Relaxed crystal structures

TiNb2Te6 (C2/m), relaxed in r2SCAN+D4:
{"group": "C2/m", "cell": {"a": 15.141, "b": 3.73, "c": 9.478, "beta": 111.42}, "sites": [["Ti", "2a", 0, 0, 0], ["Nb", "4i", 0.3258, 0, 0.6524], ["Te", "4i", 0.0269, 0, 0.3056], ["Te", "4i", 0.3132, 0, 0.3537], ["Te", "4i", 0.3606, 0, 0.9706]]}

AuGeSe (Pbcn), relaxed in r2SCAN+D4:
{"group": "Pbcn", "cell": {"a": 15.074, "b": 6.059, "c": 6.097}, "sites": [["Au", "8d", 0.118, 0.2529, 0.1588], ["Ge", "8d", 0.0802, 0.6279, 0.2853], ["Se", "8d", 0.1632, 0.8634, 0.0412]]}
